Relaxed structures from a DFT study of N on S's site in free-standing monolayer 2H-MoS2

They can include metastable forms and reference structures, such as a clean host or a free molecule. Learned potentials proposed many of the starting structures, and made any amorphous part.

A slab (Mo81NS161, charge -1), relaxed in r2SCAN+rVV10:
243
Lattice="28.5506 0 0 -14.2753 24.7256 0 0 0 19" pbc="T T F"
S 0 1.831 7.801
S 3.171 1.836 8.002
S 6.343 1.831 8.049
S 22.207 1.831 8.05
S 25.38 1.836 8.002
S -1.59 4.575 8.002
S 1.59 4.575 8.002
S 4.763 4.581 8.04
S 23.787 4.581 8.041
S -3.171 7.325 8.049
S 0 7.332 8.035
S 3.171 7.325 8.049
S -11.103 21.064 8.049
S 11.103 21.064 8.049
S 14.275 21.057 8.04
S -12.694 23.809 8.002
S -9.512 23.807 8.035
S 9.512 23.807 8.035
S 12.694 23.809 8.002
S 9.516 1.83 8.074
S 12.689 1.83 8.084
S 15.862 1.83 8.084
S 19.035 1.83 8.075
S 7.931 4.577 8.069
S 11.103 4.577 8.082
S 14.275 4.578 8.086
S 17.448 4.577 8.082
S 20.619 4.577 8.069
S 6.344 7.328 8.069
S 9.515 7.325 8.082
S 12.689 7.325 8.087
S 15.862 7.325 8.087
S 19.035 7.325 8.082
S 22.207 7.327 8.069
S -4.757 10.073 8.074
S -1.586 10.077 8.065
S 1.586 10.077 8.065
S 4.757 10.073 8.074
S 7.929 10.074 8.082
S 11.102 10.073 8.087
S 14.275 10.073 8.089
S 17.449 10.073 8.087
S 20.621 10.074 8.082
S -6.343 12.821 8.083
S -3.172 12.822 8.08
S 0 12.824 8.078
S 3.172 12.822 8.08
S 6.343 12.821 8.084
S 9.516 12.821 8.086
S 12.689 12.821 8.087
S 15.862 12.821 8.087
S 19.035 12.821 8.086
S -7.93 15.569 8.083
S -4.757 15.569 8.084
S -1.586 15.569 8.084
S 1.586 15.569 8.084
S 4.757 15.569 8.084
S 7.93 15.569 8.084
S 11.102 15.569 8.082
S 14.275 15.569 8.081
S 17.449 15.569 8.082
S -9.516 18.317 8.074
S -6.343 18.315 8.08
S -3.171 18.315 8.084
S 0 18.315 8.086
S 3.171 18.315 8.084
S 6.343 18.315 8.08
S 9.516 18.317 8.074
S 12.687 18.315 8.069
S 15.863 18.316 8.069
S -7.928 21.061 8.066
S -4.756 21.061 8.078
S -1.585 21.062 8.084
S 1.585 21.062 8.085
S 4.756 21.061 8.078
S 7.928 21.061 8.066
S -6.342 23.808 8.066
S -3.171 23.809 8.08
S 0 23.809 8.085
S 3.171 23.809 8.08
S 6.342 23.808 8.066
Mo 0 0.107 9.503
Mo -1.493 2.694 9.503
Mo 1.493 2.694 9.503
Mo 3.158 0.008 9.564
Mo 6.333 0.001 9.606
Mo 9.512 -0.001 9.629
Mo 12.688 -0.001 9.639
Mo 15.863 -0.001 9.639
Mo 19.039 -0.001 9.629
Mo 22.217 0.002 9.606
Mo 25.393 0.008 9.564
Mo 4.74 2.749 9.585
Mo 7.919 2.743 9.62
Mo 11.098 2.745 9.636
Mo 14.275 2.745 9.64
Mo 17.453 2.745 9.636
Mo 20.632 2.743 9.621
Mo 23.81 2.749 9.586
Mo -3.165 5.478 9.586
Mo 0 5.478 9.563
Mo 3.165 5.478 9.585
Mo 6.336 5.49 9.615
Mo 9.511 5.491 9.633
Mo 12.687 5.492 9.641
Mo 15.863 5.492 9.641
Mo 19.039 5.491 9.634
Mo 22.214 5.49 9.615
Mo -4.749 8.233 9.62
Mo -1.582 8.231 9.606
Mo 1.582 8.231 9.606
Mo 4.749 8.233 9.62
Mo 7.925 8.239 9.633
Mo 11.1 8.24 9.641
Mo 14.275 8.241 9.643
Mo 17.451 8.24 9.641
Mo 20.626 8.239 9.633
Mo -6.34 10.986 9.635
Mo -3.169 10.985 9.628
Mo 0 10.985 9.625
Mo 3.169 10.985 9.629
Mo 6.34 10.986 9.636
Mo 9.514 10.989 9.641
Mo 12.688 10.99 9.643
Mo 15.862 10.99 9.643
Mo 19.037 10.989 9.641
Mo -7.929 13.737 9.64
Mo -4.757 13.736 9.638
Mo -1.585 13.735 9.636
Mo 1.585 13.735 9.636
Mo 4.757 13.736 9.638
Mo 7.929 13.737 9.64
Mo 11.102 13.739 9.641
Mo 14.275 13.74 9.641
Mo 17.449 13.739 9.64
Mo -9.517 16.489 9.635
Mo -6.344 16.486 9.638
Mo -3.172 16.484 9.64
Mo 0 16.484 9.641
Mo 3.172 16.484 9.64
Mo 6.344 16.486 9.638
Mo 9.517 16.489 9.636
Mo 12.689 16.49 9.633
Mo 15.862 16.49 9.633
Mo -11.106 19.243 9.621
Mo -7.933 19.236 9.629
Mo -4.759 19.232 9.637
Mo -1.586 19.231 9.641
Mo 1.586 19.231 9.641
Mo 4.759 19.232 9.637
Mo 7.933 19.236 9.629
Mo 11.106 19.243 9.62
Mo 14.275 19.241 9.615
Mo -12.7 21.993 9.586
Mo -9.524 21.987 9.606
Mo -6.348 21.98 9.625
Mo -3.174 21.978 9.637
Mo 0 21.978 9.64
Mo 3.174 21.978 9.637
Mo 6.348 21.98 9.625
Mo 9.524 21.987 9.606
Mo 12.7 21.993 9.586
N 0 1.832 10.536
S 3.091 1.839 11.11
S 25.46 1.839 11.111
S -1.552 4.504 11.11
S 1.552 4.505 11.11
S 0 7.288 11.147
S -9.55 23.829 11.147
S 9.55 23.829 11.147
S -12.736 23.877 11.11
S 12.737 23.877 11.11
S 6.309 1.832 11.161
S 9.501 1.83 11.184
S 12.684 1.83 11.194
S 15.866 1.83 11.194
S 19.05 1.83 11.184
S 22.242 1.832 11.161
S 4.732 4.564 11.152
S 7.913 4.572 11.179
S 11.095 4.575 11.192
S 14.275 4.576 11.196
S 17.456 4.575 11.192
S 20.637 4.572 11.179
S 23.819 4.564 11.152
S -3.154 7.295 11.161
S 3.154 7.295 11.161
S 6.33 7.315 11.179
S 9.508 7.321 11.191
S 12.686 7.324 11.197
S 15.864 7.324 11.197
S 19.043 7.321 11.191
S 22.221 7.315 11.179
S -4.749 10.06 11.183
S -1.582 10.054 11.175
S 1.582 10.054 11.175
S 4.749 10.06 11.183
S 7.923 10.068 11.192
S 11.099 10.072 11.197
S 14.275 10.073 11.199
S 17.451 10.072 11.197
S 20.627 10.068 11.192
S -6.341 12.817 11.193
S -3.17 12.813 11.19
S 0 12.811 11.188
S 3.169 12.813 11.19
S 6.341 12.817 11.193
S 9.515 12.822 11.196
S 12.689 12.825 11.197
S 15.862 12.825 11.197
S 19.036 12.822 11.196
S -7.932 15.573 11.193
S -4.759 15.568 11.194
S -1.586 15.565 11.195
S 1.586 15.565 11.195
S 4.759 15.568 11.195
S 7.932 15.573 11.193
S 11.104 15.577 11.192
S 14.275 15.579 11.191
S 17.447 15.577 11.192
S -9.524 18.33 11.184
S -6.35 18.321 11.19
S -3.175 18.317 11.195
S 0 18.315 11.197
S 3.175 18.317 11.195
S 6.35 18.322 11.19
S 9.524 18.33 11.184
S 12.692 18.333 11.179
S 15.859 18.333 11.179
S -11.121 21.094 11.161
S -7.945 21.076 11.175
S -4.766 21.067 11.188
S -1.589 21.064 11.195
S 1.589 21.064 11.195
S 4.767 21.067 11.188
S 7.945 21.076 11.175
S 11.121 21.094 11.161
S 14.275 21.093 11.152
S -6.363 23.816 11.175
S -3.18 23.811 11.19
S 0 23.81 11.195
S 3.18 23.811 11.191
S 6.364 23.816 11.175
